Relaxed structures: Pa-3 PdAs2(100) on P-4m2 CdZnTe2(100) [zincblende (110)]

3 cells of PdAs2(100) on 4 of CdZnTe2(100), with [011] along [010]; the film is strained by +4.2% and +0.1% in the plane and −1.1% along its normal. The learned potential PET-MAD placed the film on the substrate, for up to three pairs of terminations. DFT then relaxed up to 6 Å on each side of the interface, with the rest of the substrate held and the rest of the film rigid, and the same atoms of each slab alone.

The interface (48 As, 20 Cd, 24 Pd, 40 Te and 20 Zn atoms), relaxed in r2SCAN+rVV10:
152
Lattice="-8.861 0 0 -4.4305 -12.7613 0 0 0 46.08" pbc="T T F"
Te -11.08 -8.296 6.938
Te -6.65 -8.296 6.938
Te -6.65 -1.916 6.938
Te -2.219 -1.916 6.938
Cd -8.865 -6.842 7.657
Cd -4.434 -6.842 7.657
Cd -8.865 -0.461 7.657
Cd -4.434 -0.461 7.657
Zn -11.079 -9.532 9.243
Zn -6.648 -9.532 9.243
Zn -6.648 -3.151 9.243
Zn -2.218 -3.151 9.243
Te -8.864 -11.014 9.303
Te -4.434 -11.014 9.303
Te -8.864 -4.633 9.303
Te -4.434 -4.633 9.303
Te -11.076 -8.108 11.507
Te -6.646 -8.108 11.507
Cd -8.861 -6.381 11.507
Cd -4.431 -6.381 11.507
Te -6.646 -1.727 11.507
Te -2.215 -1.727 11.507
Cd -4.431 0 11.507
Cd 0 0 11.507
Te -8.861 -11.034 13.722
Te -4.431 -11.034 13.722
Zn -11.076 -9.571 13.722
Zn -6.646 -9.571 13.722
Te -8.861 -4.653 13.722
Te -4.431 -4.653 13.722
Zn -6.646 -3.19 13.722
Zn -2.215 -3.19 13.722
Te -11.076 -8.108 15.937
Te -6.646 -8.108 15.937
Cd -8.861 -6.381 15.937
Cd -4.431 -6.381 15.937
Te -6.646 -1.727 15.937
Te -2.215 -1.727 15.937
Cd -4.431 0 15.937
Cd 0 0 15.937
Te -8.861 -11.034 18.153
Te -4.431 -11.034 18.153
Zn -11.076 -9.571 18.153
Zn -6.646 -9.571 18.153
Te -8.861 -4.653 18.153
Te -4.431 -4.653 18.153
Zn -6.646 -3.19 18.153
Zn -2.215 -3.19 18.153
Te -11.076 -8.108 20.368
Te -6.646 -8.108 20.368
Cd -8.861 -6.381 20.368
Cd -4.431 -6.381 20.368
Te -6.646 -1.727 20.368
Te -2.215 -1.727 20.368
Cd -4.431 0 20.368
Cd 0 0 20.368
Te -8.87 -10.914 22.53
Te -4.456 -10.923 22.549
Zn -6.648 -3.36 22.455
Zn -2.191 -3.339 22.497
Zn -11.096 -9.473 22.636
Zn -6.652 -9.454 22.655
Te -8.853 -4.801 22.673
Te -4.424 -4.785 22.697
Te -6.811 -1.63 24.395
Cd -4.53 -0.11 24.486
Te -2.256 -1.686 24.553
Cd -4.538 -12.649 24.732
Te -11.055 -8.08 24.918
Te -6.658 -8.157 25.014
Cd -4.456 -6.372 25.134
Cd -8.846 -6.34 25.098
Zn -6.875 -2.697 26.728
Zn -6.638 -10.064 26.875
Zn -10.784 -9.807 26.895
Te -8.845 -11.635 26.958
Te -4.675 -4.166 26.988
Zn -1.858 -2.313 27.039
Te -4.185 -11.211 27.094
Te -9.006 -4.298 27.109
As -7.089 -1.711 28.951
As -1.655 -0.79 28.957
As -2.658 -6.029 29.082
As -10.417 -9.049 29.191
As -7.056 -10.114 29.277
As -5.953 -4.865 29.343
Pd -12.712 -12.396 29.621
Pd -8.214 -12.32 29.656
Pd -8.218 -3.867 29.723
Pd -3.754 -3.902 29.827
Pd -8.229 -8.094 29.896
Pd -3.725 -8.1 29.881
As -5.004 -1.705 30.244
As -10.461 -11.228 30.313
As -5.972 -7.083 30.286
As -1.566 -2.761 30.343
As -4.922 -10.254 30.419
As -9.437 -5.977 30.354
As -8.214 -0.607 31.934
As -7.209 -12.397 31.957
As -7.199 -3.844 31.997
As -8.18 -9.185 32.117
As -11.548 -8.149 32.089
As -3.741 -4.895 32.064
Pd -5.998 -5.996 32.622
Pd -5.999 -1.723 32.601
Pd -1.57 -1.74 32.635
Pd -10.431 -10.304 32.684
Pd -5.961 -10.281 32.694
Pd -10.381 -5.984 32.687
As -9.23 -12.397 33.303
As -12.636 -11.39 33.322
As -4.803 -8.129 33.297
As -8.185 -7.091 33.324
As -9.239 -3.843 33.332
As -3.792 -2.826 33.305
As -7.045 -10.246 34.96
As -10.442 -9.218 34.968
As -2.615 -5.992 34.96
As -6.012 -4.964 34.968
As -7.045 -1.738 34.96
As -1.581 -0.71 34.968
Pd -12.672 -12.395 35.613
Pd -8.211 -12.362 35.611
Pd -8.241 -8.142 35.613
Pd -3.78 -8.109 35.611
Pd -8.211 -3.855 35.611
Pd -3.811 -3.888 35.613
As -10.459 -11.287 36.239
As -4.963 -10.242 36.243
As -6.028 -7.033 36.239
As -9.394 -5.988 36.243
As -1.598 -2.78 36.239
As -4.963 -1.734 36.243
As -7.303 -12.268 38.031
As -2.872 -8.014 38.031
As -7.303 -3.76 38.031
As -8.328 -9.045 38.053
As -3.897 -4.791 38.053
As -8.328 -0.537 38.053
Pd -10.574 -10.181 38.452
Pd -6.067 -10.12 38.452
Pd -10.497 -5.866 38.452
Pd -6.144 -5.927 38.452
Pd -1.713 -1.674 38.452
Pd -6.067 -1.612 38.452
As -9.485 -12.249 39.121
As -3.908 -11.117 39.115
As -5.054 -7.996 39.121
As -8.338 -6.863 39.115
As -9.485 -3.742 39.121
As -3.908 -2.609 39.115

The strained slab of Pa-3 PdAs2(100) alone (48 As and 24 Pd atoms), relaxed in r2SCAN+rVV10:
72
Lattice="-8.861 0 0 -4.4305 -12.7613 0 0 0 23.04" pbc="T T F"
As -6.741 -12.587 6.704
As -11.171 -8.333 6.704
As -6.741 -4.08 6.704
As -7.928 -9.499 6.763
As -3.497 -5.245 6.762
As -7.928 -0.991 6.762
Pd -8.977 -11.672 6.871
Pd -4.503 -11.604 6.863
Pd -4.547 -7.418 6.871
Pd -8.933 -7.35 6.863
Pd -8.977 -3.164 6.871
Pd -4.503 -3.096 6.863
As -11.126 -10.705 7.322
As -6.695 -6.451 7.322
As -2.265 -2.197 7.322
As -5.558 -9.546 7.383
As -9.989 -5.293 7.383
As -5.558 -1.039 7.383
As -7.034 -12.353 9.199
As -8.251 -9.291 9.237
As -11.464 -8.1 9.199
As -3.821 -5.037 9.237
As -7.034 -3.846 9.199
As -8.251 -0.783 9.237
Pd -10.497 -10.283 9.818
Pd -5.977 -10.186 9.828
Pd -6.066 -6.029 9.818
Pd -10.408 -5.933 9.828
Pd -1.636 -1.775 9.818
Pd -5.977 -1.679 9.828
As -9.221 -12.353 10.41
As -12.664 -11.369 10.405
As -4.791 -8.099 10.41
As -8.233 -7.115 10.405
As -9.221 -3.845 10.41
As -3.803 -2.862 10.405
As -7.044 -10.241 12.104
As -10.441 -9.213 12.111
As -2.614 -5.987 12.104
As -6.011 -4.959 12.111
As -7.044 -1.733 12.104
As -1.58 -0.705 12.111
Pd -12.671 -12.39 12.756
Pd -8.21 -12.357 12.755
Pd -8.24 -8.136 12.756
Pd -3.779 -8.104 12.755
Pd -3.81 -3.883 12.756
Pd -8.21 -3.85 12.755
As -10.458 -11.282 13.383
As -4.962 -10.237 13.386
As -6.027 -7.028 13.383
As -9.392 -5.983 13.386
As -1.597 -2.774 13.383
As -4.962 -1.729 13.386
As -7.301 -12.262 15.175
As -8.326 -9.04 15.196
As -2.871 -8.009 15.175
As -3.896 -4.786 15.196
As -7.301 -3.755 15.175
As -8.326 -0.532 15.196
Pd -10.573 -10.176 15.595
Pd -6.065 -10.114 15.595
Pd -10.496 -5.861 15.595
Pd -6.143 -5.922 15.595
Pd -1.712 -1.668 15.595
Pd -6.065 -1.607 15.595
As -9.483 -12.244 16.264
As -3.906 -11.111 16.258
As -5.053 -7.991 16.264
As -8.337 -6.858 16.258
As -9.483 -3.737 16.264
As -3.906 -2.604 16.258

The interface (48 As, 20 Cd, 24 Pd, 40 Te and 20 Zn atoms), relaxed in r2SCAN+rVV10:
152
Lattice="-8.861 0 0 -4.4305 -12.7613 0 0 0 46.08" pbc="T T F"
Te -8.863 -11.117 6.871
Te -4.432 -11.117 6.871
Te -8.863 -4.736 6.871
Te -4.432 -4.736 6.871
Zn -11.08 -9.983 7.66
Zn -6.649 -9.983 7.66
Zn -6.649 -3.603 7.66
Zn -2.219 -3.603 7.66
Cd -8.86 -12.674 9.215
Cd -4.429 -12.674 9.215
Cd -8.86 -6.293 9.215
Cd -4.429 -6.293 9.215
Te -11.077 -8.044 9.385
Te -6.646 -8.044 9.385
Te -6.646 -1.663 9.385
Te -2.216 -1.663 9.385
Te -8.861 -11.034 11.54
Te -4.431 -11.034 11.54
Zn -11.076 -9.571 11.54
Zn -6.646 -9.571 11.54
Te -8.861 -4.653 11.54
Te -4.431 -4.653 11.54
Zn -6.646 -3.19 11.54
Zn -2.215 -3.19 11.54
Te -11.076 -8.108 13.755
Te -6.646 -8.108 13.755
Cd -8.861 -6.381 13.755
Cd -4.431 -6.381 13.755
Te -6.646 -1.727 13.755
Te -2.215 -1.727 13.755
Cd -4.431 0 13.755
Cd 0 0 13.755
Te -8.861 -11.034 15.97
Te -4.431 -11.034 15.97
Zn -11.076 -9.571 15.97
Zn -6.646 -9.571 15.97
Te -8.861 -4.653 15.97
Te -4.431 -4.653 15.97
Zn -6.646 -3.19 15.97
Zn -2.215 -3.19 15.97
Te -11.076 -8.108 18.186
Te -6.646 -8.108 18.186
Cd -8.861 -6.381 18.186
Cd -4.431 -6.381 18.186
Te -6.646 -1.727 18.186
Te -2.215 -1.727 18.186
Cd -4.431 0 18.186
Cd 0 0 18.186
Te -8.861 -11.034 20.401
Te -4.431 -11.034 20.401
Zn -11.076 -9.571 20.401
Zn -6.646 -9.571 20.401
Te -8.861 -4.653 20.401
Te -4.431 -4.653 20.401
Zn -6.646 -3.19 20.401
Zn -2.215 -3.19 20.401
Cd -8.884 -6.492 22.547
Te -6.671 -1.563 22.489
Te -2.222 -1.574 22.514
Cd -4.409 -6.513 22.553
Cd -8.875 -12.614 22.736
Cd -4.45 -12.609 22.733
Te -11.073 -8.227 22.678
Te -6.655 -8.191 22.655
Zn -6.722 -3.299 24.42
Te -4.431 -4.562 24.549
Zn -2.177 -3.186 24.562
Te -8.892 -4.698 24.673
Zn -6.7 -9.591 24.945
Zn -11.115 -9.542 25.049
Te -8.911 -11.048 25.103
Te -4.461 -11.009 25.084
Te -11.216 -7.439 26.717
Te -6.614 -1.988 26.685
Te -6.612 -7.612 26.768
Te -2.073 -1.912 26.839
Cd -4.689 -5.421 27.166
Cd -4.37 -0.247 27.191
Cd -8.731 -0.056 27.231
Cd -8.869 -5.889 27.272
As -2.067 -3.709 29.034
As -10.92 -12.229 29.205
As -7.615 -11.22 29.163
As -7.545 -2.681 29.182
As -6.451 -8.153 29.342
As -3.095 -7.071 29.301
Pd -8.697 -4.77 29.686
Pd -4.216 -4.842 29.716
Pd -8.659 -9.096 29.903
Pd -4.243 -9.124 29.908
Pd -8.645 -0.549 29.89
Pd -4.268 -0.525 29.95
As -6.453 -5.87 30.267
As -5.458 -11.228 30.364
As -10.872 -10.163 30.416
As -9.779 -6.905 30.39
As -5.393 -2.717 30.359
As -2.022 -1.637 30.389
As -3.104 -4.704 32.035
As -8.617 -3.683 32.035
As -7.526 -0.467 32.136
As -8.603 -12.175 32.162
As -7.544 -8.972 32.165
As -4.163 -7.912 32.156
Pd -10.786 -6.824 32.731
Pd -6.383 -6.82 32.718
Pd -6.382 -2.62 32.727
Pd -1.954 -2.595 32.734
Pd -10.813 -11.073 32.784
Pd -6.362 -11.113 32.759
As -4.168 -9.98 33.395
As -9.622 -8.95 33.401
As -8.593 -5.694 33.377
As -5.154 -4.724 33.369
As -4.174 -1.497 33.38
As -0.748 -0.493 33.391
As -10.821 -12.132 35.044
As -7.424 -11.104 35.037
As -6.391 -7.878 35.044
As -2.994 -6.85 35.037
As -1.96 -3.624 35.044
As -7.424 -2.596 35.037
Pd -8.59 -8.988 35.688
Pd -4.19 -8.955 35.689
Pd -8.62 -4.701 35.689
Pd -4.159 -4.734 35.688
Pd -8.59 -0.48 35.688
Pd -4.19 -0.447 35.689
As -5.342 -11.108 36.319
As -10.838 -10.063 36.316
As -9.773 -6.854 36.319
As -6.407 -5.809 36.316
As -5.342 -2.6 36.319
As -1.977 -1.555 36.316
As -8.707 -12.305 38.129
As -7.682 -9.082 38.108
As -4.276 -8.052 38.129
As -3.251 -4.829 38.108
As -8.707 -3.798 38.129
As -7.682 -0.575 38.108
Pd -10.953 -11.169 38.528
Pd -6.446 -11.23 38.528
Pd -10.876 -6.977 38.528
Pd -6.523 -6.915 38.528
Pd -6.446 -2.723 38.528
Pd -2.092 -2.661 38.528
As -4.287 -10.233 39.191
As -9.864 -9.1 39.197
As -8.717 -5.98 39.191
As -5.433 -4.847 39.197
As -4.287 -1.726 39.191
As -1.003 -0.593 39.197
